Relaxed structures: Pm-3m Fe4N(111) on Fddd TiSi2(001)

3 cells of Fe4N(111) on 4 of TiSi2(001), with [11-2] along [110]; the film is strained by +2.9% and +2.3% in the plane and −2.9% along its normal. The learned potential PET-MAD placed the film on the substrate, for up to three pairs of terminations. DFT then relaxed up to 6 Å on each side of the interface, with the rest of the substrate held and the rest of the film rigid, and the same atoms of each slab alone.

The strained slab of Pm-3m Fe4N(111) alone (72 Fe and 18 N atoms), relaxed in r2SCAN+rVV10:
90
Lattice="9.513 0 0 4.7149 8.2623 0 0 0 25.6" pbc="T T F"
Fe 0.93 0.106 7.165
Fe 3.085 1.266 7.189
Fe 10.347 2.577 7.199
Fe 5.672 2.861 7.165
Fe 7.828 4.02 7.189
Fe 5.577 5.331 7.199
Fe 10.415 5.615 7.165
Fe 12.57 6.774 7.189
Fe 10.319 8.085 7.199
Fe 7.973 1.347 7.276
Fe 3.202 4.101 7.276
Fe 7.945 6.855 7.276
N 4.814 1.37 8.009
N 9.557 4.124 8.009
N 4.786 6.878 8.009
Fe 4.046 0.031 9.203
Fe 1.642 1.376 9.222
Fe 6.387 1.384 9.169
Fe 4.028 2.743 9.162
Fe 8.788 2.785 9.203
Fe 6.385 4.131 9.222
Fe 11.13 4.138 9.169
Fe 4.018 5.54 9.203
Fe 8.771 5.497 9.162
Fe 6.359 6.892 9.169
Fe 11.128 6.885 9.222
Fe 13.513 8.251 9.162
N 7.997 1.379 10.212
N 3.226 4.134 10.212
N 7.969 6.888 10.212
Fe 7.217 0.017 11.259
Fe 4.827 1.382 11.259
Fe 9.575 1.386 11.255
Fe 7.208 2.75 11.256
Fe 2.447 2.771 11.259
Fe 4.805 4.14 11.255
Fe 9.57 4.136 11.259
Fe 7.189 5.525 11.259
Fe 11.95 5.504 11.256
Fe 4.799 6.891 11.259
Fe 9.547 6.894 11.255
Fe 7.18 8.258 11.256
N 1.66 1.377 12.269
N 6.403 4.131 12.269
N 11.145 6.885 12.269
Fe 0.874 0 13.331
Fe 5.631 0 13.331
Fe 3.246 1.377 13.331
Fe 8.002 1.377 13.331
Fe 5.617 2.754 13.331
Fe 10.373 2.754 13.331
Fe 3.232 4.131 13.331
Fe 7.988 4.131 13.331
Fe 5.603 5.508 13.331
Fe 10.36 5.508 13.331
Fe 7.974 6.885 13.331
Fe 12.731 6.885 13.331
N 4.831 1.377 14.393
N 9.574 4.131 14.393
N 4.803 6.885 14.393
Fe 4.045 0 15.456
Fe 8.802 0 15.456
Fe 1.66 1.377 15.456
Fe 6.417 1.377 15.456
Fe 4.032 2.754 15.456
Fe 8.788 2.754 15.456
Fe 6.403 4.131 15.456
Fe 11.159 4.131 15.456
Fe 4.018 5.508 15.456
Fe 8.774 5.508 15.456
Fe 6.389 6.885 15.456
Fe 11.145 6.885 15.456
N 8.002 1.377 16.518
N 3.232 4.131 16.518
N 7.974 6.885 16.518
Fe 2.46 0 17.58
Fe 7.216 0 17.58
Fe 4.831 1.377 17.58
Fe 9.588 1.377 17.58
Fe 2.446 2.754 17.58
Fe 7.203 2.754 17.58
Fe 4.817 4.131 17.58
Fe 9.574 4.131 17.58
Fe 7.189 5.508 17.58
Fe 11.945 5.508 17.58
Fe 4.803 6.885 17.58
Fe 9.56 6.885 17.58
N 1.66 1.377 18.642
N 6.403 4.131 18.642
N 11.145 6.885 18.642

The interface (72 Fe, 18 N, 48 Si and 24 Ti atoms), relaxed in r2SCAN+rVV10:
162
Lattice="9.513 0 0 4.7149 8.2623 0 0 0 38.4" pbc="T T F"
Si 2.381 1.488 7.575
Si 7.138 1.488 7.575
Si 4.732 2.642 7.577
Si 9.489 2.642 7.577
Ti 7.11 4.13 7.553
Ti 11.866 4.13 7.553
Si 4.739 5.619 7.575
Si 9.495 5.619 7.575
Si 7.09 6.773 7.577
Si 11.846 6.773 7.577
Ti 9.467 8.261 7.553
Ti 14.224 8.261 7.553
Ti 2.377 -0.001 9.656
Ti 7.134 -0.001 9.656
Si 4.777 1.376 9.684
Si 9.534 1.376 9.684
Si 2.334 2.752 9.683
Si 7.091 2.752 9.683
Ti 4.735 4.131 9.656
Ti 9.491 4.131 9.656
Si 7.135 5.507 9.684
Si 11.891 5.507 9.684
Si 4.692 6.883 9.683
Si 9.448 6.883 9.683
Si 1.158 0.661 11.789
Si 5.915 0.661 11.789
Ti 3.556 2.065 11.791
Ti 8.313 2.065 11.791
Si 5.951 3.47 11.789
Si 10.708 3.47 11.789
Si 3.515 4.792 11.789
Si 8.272 4.792 11.789
Ti 5.913 6.197 11.791
Ti 10.67 6.197 11.791
Si 8.309 7.601 11.789
Si 13.065 7.601 11.789
Si 3.535 0.666 13.915
Si 8.3 0.658 13.901
Ti 5.937 2.071 13.894
Ti 10.689 2.068 13.908
Si 3.583 3.481 13.922
Si 8.35 3.477 13.914
Si 5.889 4.787 13.907
Si 10.652 4.788 13.924
Ti 3.548 6.197 13.896
Ti 8.314 6.194 13.904
Si 5.944 7.606 13.901
Si 10.707 7.598 13.908
Ti 4.76 0.007 16.042
Si 2.423 1.421 16.024
Si 7.177 1.408 15.972
Si 4.707 2.71 16.027
Si 4.787 5.552 16.028
Si 11.837 6.849 16.001
Si 7.059 6.854 15.985
Ti 4.725 8.257 16.047
Si 9.477 2.727 16.061
Ti 7.131 4.133 16.061
Ti 11.856 4.128 16.108
Si 9.541 5.551 16.07
Ti 7.146 0.026 18.085
Ti 4.74 4.129 18.133
Ti 7.095 8.231 18.115
Si 4.751 1.394 18.202
Si 9.419 1.389 18.203
Si 7.126 2.729 18.223
Ti 9.465 4.126 18.192
Si 7.128 5.546 18.233
Si 4.706 6.862 18.201
Si 9.357 6.886 18.215
Si 2.41 2.855 18.327
Si 11.93 5.402 18.326
N 10.99 6.866 19.145
N 1.508 1.393 19.194
N 6.315 4.144 19.339
Fe 3.235 1.428 20.21
Fe 7.986 1.48 20.214
Fe 12.71 6.853 20.204
Fe 5.526 2.714 20.295
Fe 10.362 2.769 20.343
Fe 10.338 5.514 20.336
Fe 5.496 5.559 20.301
Fe 7.961 6.806 20.262
Fe 0.819 0.068 20.407
Fe 3.099 4.137 20.379
Fe 7.867 4.145 20.378
Fe 10.325 8.215 20.39
N 9.51 4.139 21.343
N 4.758 1.353 21.353
N 4.718 6.916 21.359
Fe 8.689 0.013 22.325
Fe 6.362 1.382 22.327
Fe 6.329 6.891 22.333
Fe 8.665 8.247 22.326
Fe 1.607 1.405 22.37
Fe 3.965 2.751 22.35
Fe 8.736 2.76 22.377
Fe 6.321 4.142 22.382
Fe 11.074 4.138 22.438
Fe 3.941 5.517 22.359
Fe 8.725 5.506 22.387
Fe 11.085 6.865 22.366
N 7.934 1.379 23.381
N 3.178 4.127 23.396
N 7.906 6.88 23.384
Fe 4.771 1.363 24.434
Fe 9.525 1.367 24.421
Fe 7.134 2.744 24.42
Fe 2.402 2.751 24.448
Fe 4.757 4.125 24.424
Fe 7.119 5.507 24.425
Fe 11.9 5.499 24.446
Fe 4.741 6.889 24.437
Fe 9.495 6.885 24.429
Fe 7.113 8.253 24.418
Fe 11.868 8.259 24.419
Fe 9.505 4.125 24.464
N 1.602 1.364 25.448
N 6.345 4.118 25.448
N 11.087 6.872 25.448
Fe 3.188 1.364 26.511
Fe 7.944 1.364 26.511
Fe 5.559 2.741 26.511
Fe 10.315 2.741 26.511
Fe 3.174 4.118 26.511
Fe 7.93 4.118 26.511
Fe 5.545 5.495 26.511
Fe 10.301 5.495 26.511
Fe 7.916 6.872 26.511
Fe 12.673 6.872 26.511
Fe 5.531 8.249 26.511
Fe 10.287 8.249 26.511
N 4.773 1.364 27.573
N 9.516 4.118 27.573
N 4.745 6.872 27.573
Fe 1.602 1.364 28.635
Fe 6.358 1.364 28.635
Fe 3.973 2.741 28.635
Fe 8.73 2.741 28.635
Fe 6.345 4.118 28.635
Fe 11.101 4.118 28.635
Fe 3.959 5.495 28.635
Fe 8.716 5.495 28.635
Fe 6.331 6.872 28.635
Fe 11.087 6.872 28.635
Fe 8.702 8.249 28.635
Fe 13.459 8.249 28.635
N 7.944 1.364 29.697
N 3.174 4.118 29.697
N 7.916 6.872 29.697
Fe 4.773 1.364 30.759
Fe 9.529 1.364 30.759
Fe 2.388 2.741 30.759
Fe 7.144 2.741 30.759
Fe 4.759 4.118 30.759
Fe 9.516 4.118 30.759
Fe 7.13 5.495 30.759
Fe 11.887 5.495 30.759
Fe 4.745 6.872 30.759
Fe 9.502 6.872 30.759
Fe 7.117 8.249 30.759
Fe 11.873 8.249 30.759

The strained slab of Pm-3m Fe4N(111) alone (72 Fe and 18 N atoms), relaxed in r2SCAN+rVV10:
90
Lattice="9.513 0 0 4.7149 8.2623 0 0 0 25.6" pbc="T T F"
N 1.559 1.395 7.116
N 6.301 4.149 7.116
N 11.044 6.904 7.116
Fe 0.786 0.03 8.043
Fe 5.529 2.784 8.043
Fe 10.272 5.538 8.043
Fe 3.09 1.395 8.102
Fe 10.303 2.702 8.119
Fe 7.832 4.149 8.102
Fe 5.532 5.456 8.119
Fe 12.575 6.903 8.102
Fe 10.275 8.21 8.119
Fe 7.91 1.381 8.394
Fe 3.139 4.135 8.394
Fe 7.882 6.89 8.394
N 4.739 1.391 9.101
N 9.482 4.145 9.101
N 4.711 6.899 9.101
Fe 1.584 1.413 10.212
Fe 6.327 4.167 10.212
Fe 11.07 6.921 10.212
Fe 3.968 0.043 10.268
Fe 8.745 0.006 10.251
Fe 6.312 1.414 10.258
Fe 3.974 2.76 10.251
Fe 8.711 2.797 10.268
Fe 11.054 4.168 10.258
Fe 8.717 5.515 10.251
Fe 3.941 5.551 10.268
Fe 6.284 6.923 10.258
N 7.928 1.387 11.279
N 3.158 4.142 11.279
N 7.901 6.896 11.279
Fe 2.397 0.004 12.318
Fe 7.151 0.01 12.317
Fe 4.764 1.386 12.35
Fe 9.516 1.387 12.315
Fe 2.381 2.764 12.317
Fe 7.14 2.758 12.318
Fe 4.746 4.141 12.315
Fe 9.507 4.14 12.35
Fe 7.123 5.518 12.317
Fe 11.882 5.512 12.318
Fe 4.736 6.894 12.35
Fe 9.488 6.895 12.315
N 1.597 1.377 13.331
N 6.339 4.131 13.331
N 11.082 6.885 13.331
Fe 0.811 0 14.393
Fe 5.567 0 14.393
Fe 3.182 1.377 14.393
Fe 7.939 1.377 14.393
Fe 5.554 2.754 14.393
Fe 10.31 2.754 14.393
Fe 3.168 4.131 14.393
Fe 7.925 4.131 14.393
Fe 5.54 5.508 14.393
Fe 10.296 5.508 14.393
Fe 7.911 6.885 14.393
Fe 12.668 6.885 14.393
N 4.768 1.377 15.456
N 9.51 4.131 15.456
N 4.74 6.885 15.456
Fe 3.982 0 16.518
Fe 8.738 0 16.518
Fe 1.597 1.377 16.518
Fe 6.353 1.377 16.518
Fe 3.968 2.754 16.518
Fe 8.725 2.754 16.518
Fe 6.339 4.131 16.518
Fe 11.096 4.131 16.518
Fe 3.954 5.508 16.518
Fe 8.711 5.508 16.518
Fe 6.325 6.885 16.518
Fe 11.082 6.885 16.518
N 7.939 1.377 17.58
N 3.168 4.131 17.58
N 7.911 6.885 17.58
Fe 2.396 0 18.642
Fe 7.153 0 18.642
Fe 4.768 1.377 18.642
Fe 9.524 1.377 18.642
Fe 2.383 2.754 18.642
Fe 7.139 2.754 18.642
Fe 4.754 4.131 18.642
Fe 9.51 4.131 18.642
Fe 7.125 5.508 18.642
Fe 11.882 5.508 18.642
Fe 4.74 6.885 18.642
Fe 9.496 6.885 18.642
